Relaxed crystal structures

Er2Os2Al (Immm), relaxed in r2SCAN:
{"group": "Immm", "cell": {"a": 4.184, "b": 5.526, "c": 8.623}, "sites": [["Er", "4i", 0, 0, 0.2983], ["Os", "4g", 0, 0.2772, 0], ["Al", "2b", 0, 0.5, 0.5]]}

Zr4CuAl (P4/mmm), relaxed in r2SCAN:
{"group": "P4/mmm", "cell": {"a": 3.145, "c": 12.146}, "sites": [["Cu", "1a", 0, 0, 0], ["Al", "1d", 0.5, 0.5, 0.5], ["Zr", "2h", 0.5, 0.5, 0.1458], ["Zr", "2g", 0, 0, 0.3345]]}

TaNi2Al5 (I4/mmm), relaxed in r2SCAN:
{"group": "I4/mmm", "cell": {"a": 3.94, "c": 14.153}, "sites": [["Ta", "2a", 0, 0, 0], ["Ni", "4e", 0, 0, 0.2435], ["Al", "2b", 0, 0, 0.5], ["Al", "8g", 0, 0.5, 0.146]]}

TmAuAl2 (Cmcm), relaxed in r2SCAN:
{"group": "Cmcm", "cell": {"a": 4.362, "b": 10.156, "c": 6.787}, "sites": [["Tm", "4c", 0, 0.0763, 0.25], ["Au", "4c", 0, 0.79, 0.25], ["Al", "8f", 0, 0.3711, 0.0523]]}
